Relaxed surfaces of PmAg4Cd (F-43m)

Miller indices refer to the conventional cell with roughly a = 8.0 Å. A slab's termination, or an adsorbate's site, needn't be the most stable one. Unless it was free, the lattice is the bulk crystal's, which may come from another functional.

A (111) slab (8 Ag, 2 Cd and 2 Pm atoms), relaxed in RPBE with the first 6 atoms held:
12
Lattice="5.6977 0 0 -2.8489 4.9344 0 0 0 23.042" pbc="T T F"
Cd 2.849 1.645 6.742
Ag 0 3.29 6.938
Pm 0 0 7.675
Ag 2.849 0.006 9.4
Ag 1.43 2.464 9.4
Ag 4.268 2.464 9.4
Cd 0 0 11.098
Ag 2.849 1.645 11.721
Pm 0 3.29 12.287
Ag 1.407 0.812 14.035
Ag 4.29 0.812 14.035
Ag 2.849 3.309 14.035

A (111) slab (8 Ag, 2 Cd and 2 Pm atoms), relaxed in RPBE with the first 6 atoms held:
12
Lattice="5.6977 0 0 -2.8489 4.9344 0 0 0 23.042" pbc="T T F"
Ag 1.408 0.813 6.5
Ag 4.289 0.813 6.5
Ag 2.849 3.308 6.5
Pm 0 3.29 8.237
Ag 2.849 1.645 8.825
Cd 0 0 9.4
Ag -1.412 2.474 11.124
Ag 1.412 2.474 11.124
Ag 0 4.92 11.124
Pm 0 0 12.852
Ag 0 3.29 13.592
Cd 2.849 1.645 13.767

A (111) slab with CO added as an adsorbate (8 Ag, 1 C, 2 Cd, 1 O and 2 Pm atoms), relaxed in RPBE with the first 6 atoms held:
14
Lattice="5.6977 0 0 -2.8489 4.9344 0 0 0 23.042" pbc="T T F"
Ag 1.408 0.813 6.5
Ag 4.289 0.813 6.5
Ag 2.849 3.308 6.5
Pm 0 3.29 8.237
Ag 2.849 1.645 8.825
Cd 0 0 9.4
Ag -1.412 2.47 11.119
Ag 1.412 2.47 11.119
Ag 0 4.916 11.111
Pm 2.849 4.929 12.901
Ag 0 3.29 13.595
Cd 2.849 1.635 13.742
C 2.849 4.93 15.455
O 2.849 4.928 16.609

A (111) slab with CO added as an adsorbate (8 Ag, 1 C, 2 Cd, 1 O and 2 Pm atoms), relaxed in RPBE with the first 6 atoms held:
14
Lattice="5.6977 0 0 -2.8489 4.9344 0 0 0 23.042" pbc="T T F"
Cd 2.849 1.645 6.742
Ag 0 3.29 6.938
Pm 0 0 7.675
Ag 2.849 0.006 9.4
Ag 1.43 2.464 9.4
Ag 4.268 2.464 9.4
Cd -0.001 0.001 11.016
Ag 2.848 1.646 11.675
Pm -0.002 3.292 12.433
Ag 1.402 0.813 13.957
Ag 4.293 0.813 13.958
Ag 2.847 3.316 13.957
C -0.006 3.298 14.988
O -0.007 3.3 16.161

A (111) slab (12 Ag, 3 Cd and 3 Pm atoms), relaxed in r2SCAN with the first 6 atoms held:
18
Lattice="5.5669 0 0 -2.7834 4.8211 0 0 0 27.414" pbc="T T F"
Cd 0 0 12.285
Ag 2.783 1.607 12.846
Pm 0 3.214 13.422
Ag 1.385 0.8 15.129
Ag 4.181 0.8 15.129
Ag 2.783 3.221 15.129
Cd 2.783 1.607 8.055
Ag 0 3.214 8.218
Pm 0 0 8.877
Ag -1.383 2.415 10.597
Ag 1.383 2.415 10.597
Ag 0 4.811 10.597
Cd 0 3.214 16.765
Ag 0 0 17.394
Pm 2.783 1.607 17.926
Ag 0 1.626 19.651
Ag -1.375 4.008 19.651
Ag 1.375 4.008 19.651

A (111) slab (24 Ag, 6 Cd and 6 Pm atoms), relaxed in r2SCAN with the first 16 atoms held:
36
Lattice="5.5669 0 0 0 9.6421 0 0 0 29.116" pbc="T T F"
Cd 0 0 12.285
Cd 2.783 4.821 12.285
Ag 2.783 1.607 12.846
Ag 0 6.428 12.846
Pm 0 3.214 13.422
Pm 2.783 8.035 13.422
Ag 1.385 0.8 15.129
Ag 4.181 0.8 15.129
Ag 2.783 3.221 15.129
Ag 1.398 5.621 15.129
Ag 4.169 5.621 15.129
Ag 0 8.042 15.129
Cd 0 3.214 16.831
Cd 2.783 8.035 16.831
Ag 0 0 17.391
Ag 2.783 4.821 17.391
Cd 2.783 1.631 8.012
Ag 0 2.994 8.206
Ag 2.783 8.266 8.246
Pm 0 0.006 8.966
Pm 2.783 4.767 8.982
Ag 0 4.818 10.511
Ag 1.386 7.186 10.507
Ag 4.181 7.186 10.507
Ag 1.39 2.412 10.611
Ag 4.177 2.412 10.611
Ag 2.783 9.598 10.687
Pm 2.783 1.607 17.89
Pm 0 6.424 17.933
Ag 1.381 3.996 19.685
Ag 4.185 3.996 19.685
Ag 2.783 6.438 19.657
Ag 1.408 8.827 19.687
Ag 4.159 8.827 19.687
Ag 0 1.606 19.769
Cd 2.783 1.594 20.934

A (110) slab (20 Ag, 5 Cd and 5 Pm atoms), relaxed in r2SCAN:
30
Lattice="5.5669 0 0 0 7.8727 0 0 0 29.4097" pbc="T T F"
Ag 0 3.325 7.918
Ag 1.384 0.936 9.08
Ag 4.182 0.936 9.08
Cd 0 5.947 9.236
Pm 2.783 3.93 9.284
Ag 2.783 6.815 10.343
Ag 0 2.85 10.602
Ag 1.392 4.899 11.932
Ag 4.175 4.899 11.932
Pm 0 7.8 11.885
Cd 2.783 1.928 11.972
Ag 0 2.958 13.326
Ag 2.783 6.919 13.267
Ag 1.388 0.951 14.705
Ag 4.178 0.951 14.705
Pm 2.783 3.951 14.705
Cd 0 5.917 14.705
Ag 0 2.958 16.084
Ag 2.783 6.919 16.142
Cd 2.783 1.928 17.437
Ag 1.392 4.899 17.478
Ag 4.175 4.899 17.478
Pm 0 7.8 17.525
Ag 0 2.85 18.808
Ag 2.783 6.815 19.067
Pm 2.783 3.93 20.126
Cd 0 5.947 20.173
Ag 1.384 0.936 20.33
Ag 4.182 0.936 20.33
Ag 0 3.325 21.491

A (311) slab (20 Ag, 5 Cd and 5 Pm atoms), relaxed in r2SCAN with the first 11 atoms held:
30
Lattice="5.5669 0 0 -2.7834 9.2316 0 0 0 26.4598" pbc="T T F"
Ag 1.398 2.935 11.306
Ag 4.169 2.935 11.306
Ag 0 7.549 11.295
Cd 2.783 5.875 11.599
Ag 2.783 0.847 12.487
Pm 0 5.035 13.379
Ag 2.783 3.353 13.669
Ag -1.398 7.971 13.68
Ag 1.398 7.971 13.68
Cd 0 1.678 13.972
Ag 2.783 5.882 14.861
Ag 0 0.082 7.922
Pm 2.783 4.209 8.814
Ag 0 2.562 8.869
Ag -1.403 7.139 8.898
Ag 1.403 7.139 8.898
Cd 2.783 0.811 9.18
Ag 0 5.058 10.065
Pm 0 0.026 10.952
Pm 2.783 0.795 15.737
Ag 1.371 3.735 16.042
Ag 4.196 3.735 16.042
Ag 2.783 8.447 16.028
Cd 0 6.688 16.351
Ag 0 1.722 17.46
Pm 2.783 5.867 17.97
Cd 2.783 2.437 18.448
Ag 0 4.39 18.392
Ag -1.337 8.754 18.374
Ag 1.337 8.754 18.374

A (100) slab (32 Ag, 8 Cd and 8 Pm atoms), relaxed in r2SCAN with the first 20 atoms held:
48
Lattice="5.5669 0 0 0 11.1337 0 0 0 31.2255" pbc="T T F"
Cd 2.783 0 12.665
Cd 2.783 5.567 12.665
Ag 0 1.385 13.653
Ag 0 4.181 13.653
Ag 0 6.952 13.653
Ag 0 9.748 13.653
Pm 2.783 2.783 14.633
Pm 2.783 8.35 14.633
Ag 1.385 0 15.613
Ag 4.181 0 15.613
Ag 1.385 5.567 15.613
Ag 4.181 5.567 15.613
Cd 0 2.783 16.601
Cd 0 8.35 16.601
Ag 2.783 1.398 17.59
Ag 2.783 4.169 17.59
Ag 2.783 6.965 17.59
Ag 2.783 9.736 17.59
Pm 0 0 18.569
Pm 0 5.567 18.569
Ag 1.33 5.567 7.874
Ag 4.237 5.567 7.874
Cd 0 2.929 8.933
Cd 0 8.204 8.933
Ag 2.783 1.357 9.572
Ag 2.783 9.776 9.572
Ag 2.783 4.128 9.703
Ag 2.783 7.006 9.703
Pm 0 0 10.709
Pm 0 5.567 10.758
Ag 1.415 2.736 11.672
Ag 4.152 2.736 11.672
Ag 1.415 8.398 11.672
Ag 4.152 8.398 11.672
Ag 1.388 2.792 19.545
Ag 4.179 2.792 19.545
Ag 1.388 8.342 19.545
Ag 4.179 8.342 19.545
Cd 2.783 0 20.442
Cd 2.783 5.567 20.592
Ag 0 1.408 21.556
Ag 0 4.229 21.584
Ag 0 6.905 21.584
Ag 0 9.726 21.556
Pm 2.783 2.707 22.318
Pm 2.783 8.427 22.318
Ag 1.434 0 23.467
Ag 4.132 0 23.467

A (331) slab (24 Ag, 6 Cd and 6 Pm atoms), relaxed in r2SCAN with the first 14 atoms held:
36
Lattice="5.5669 0 0 2.7834 12.1327 0 0 0 26.0961" pbc="T T F"
Ag 5.567 3.837 11.132
Pm 5.567 8.94 11.352
Ag 2.783 0.003 12.022
Ag 4.181 6.062 12.031
Ag 6.952 6.062 12.031
Cd 2.783 3.193 12.707
Ag 2.783 8.307 12.938
Pm 5.567 1.277 13.158
Ag 5.567 4.473 13.829
Ag 4.169 10.532 13.837
Ag 6.965 10.532 13.837
Cd 5.567 7.663 14.513
Ag 2.783 0.644 14.744
Pm 2.783 5.747 14.965
Pm 2.783 12.117 8.088
Ag 5.567 3.442 8.421
Ag 4.184 9.258 8.56
Ag 6.95 9.258 8.56
Cd 5.567 6.43 9.227
Ag 5.567 11.538 9.262
Pm 2.783 4.45 9.603
Ag 2.783 7.492 10.078
Ag 1.408 1.625 10.202
Ag 4.159 1.625 10.202
Cd 2.783 10.88 11.03
Ag 2.783 8.897 15.62
Ag 1.386 2.85 15.725
Ag 4.181 2.85 15.725
Cd 5.567 0.18 16.444
Pm 5.567 10.211 16.638
Ag 5.567 5.124 16.655
Ag 2.783 1.088 17.459
Ag 4.168 7.362 17.501
Ag 6.966 7.362 17.501
Cd 2.783 4.55 17.771
Ag 2.783 9.968 18.139

A (211) slab (28 Ag, 7 Cd and 7 Pm atoms), relaxed in r2SCAN with the first 18 atoms held:
42
Lattice="5.5669 0 0 0 13.636 0 0 0 25.9364" pbc="T T F"
Ag 2.783 0.576 10.961
Cd 2.783 5.682 10.961
Ag 0 7.384 10.954
Pm 2.783 9.091 10.961
Ag 1.385 11.929 11.768
Ag 4.181 11.929 11.768
Cd 0 1.136 12.568
Ag 2.783 2.838 12.561
Pm 0 4.545 12.568
Ag 0 9.666 12.568
Ag 1.398 7.384 13.375
Ag 4.169 7.384 13.375
Pm 2.783 0 14.175
Ag 2.783 5.121 14.175
Cd 2.783 10.227 14.175
Ag 0 11.929 14.168
Ag 1.385 2.838 14.982
Ag 4.181 2.838 14.982
Ag 0 2.647 7.737
Pm 2.783 4.53 7.917
Cd 2.783 1.263 8.021
Ag 2.783 9.723 8.006
Ag 1.404 7.394 8.533
Ag 4.163 7.394 8.533
Ag 0 5.131 9.231
Ag 2.783 12.085 9.213
Cd 0 10.166 9.344
Pm 0 13.625 9.378
Ag 1.383 2.89 10.198
Ag 4.184 2.89 10.198
Ag 2.783 7.398 15.746
Pm 0 9.106 15.738
Cd 0 5.665 15.763
Ag 0 0.584 15.905
Ag 1.425 11.959 16.622
Ag 4.142 11.959 16.622
Cd 2.783 1.116 17.12
Pm 2.783 4.548 17.266
Ag 0 2.995 17.402
Ag 2.783 9.655 17.358
Ag 1.348 7.298 18.084
Ag 4.219 7.298 18.084

A (210) slab (24 Ag, 6 Cd and 6 Pm atoms), relaxed in r2SCAN with the first 15 atoms held:
36
Lattice="7.8727 0 0 -3.9364 8.802 0 0 0 25.6082" pbc="T T F"
Ag -0.98 2.206 10.819
Ag 4.916 6.603 10.827
Cd 1.968 0.88 11.261
Ag 0.98 3.959 11.695
Ag 2.957 8.356 11.703
Pm 0 7.042 12.141
Ag 4.916 1.322 12.587
Ag 2.957 5.727 12.579
Cd -1.968 4.401 13.021
Ag 2.957 3.075 13.463
Ag -2.957 7.48 13.455
Pm 0 1.76 13.901
Ag 2.957 0.446 14.34
Ag 0.98 4.843 14.347
Cd 1.968 7.922 14.782
Cd 5.831 2.78 8.112
Ag 3.061 1.487 8.278
Ag 4.553 5.53 8.29
Pm 0.052 0.006 8.79
Ag 0.968 3.105 8.933
Ag -0.988 7.541 9.068
Cd 1.892 6.153 9.546
Ag 5.033 0.321 9.775
Ag -0.95 4.894 9.847
Pm 3.858 3.521 10.466
Ag 4.984 2.186 15.186
Ag -1.004 6.569 15.285
Pm 3.934 5.271 15.611
Ag -1.012 3.975 16.202
Ag -2.896 8.446 16.201
Cd 1.877 2.644 16.526
Ag 6.949 1.372 17.03
Ag 1.069 5.579 17.03
Pm 0.006 8.768 17.215
Ag 2.858 7.484 17.646
Ag 4.502 3.007 17.752
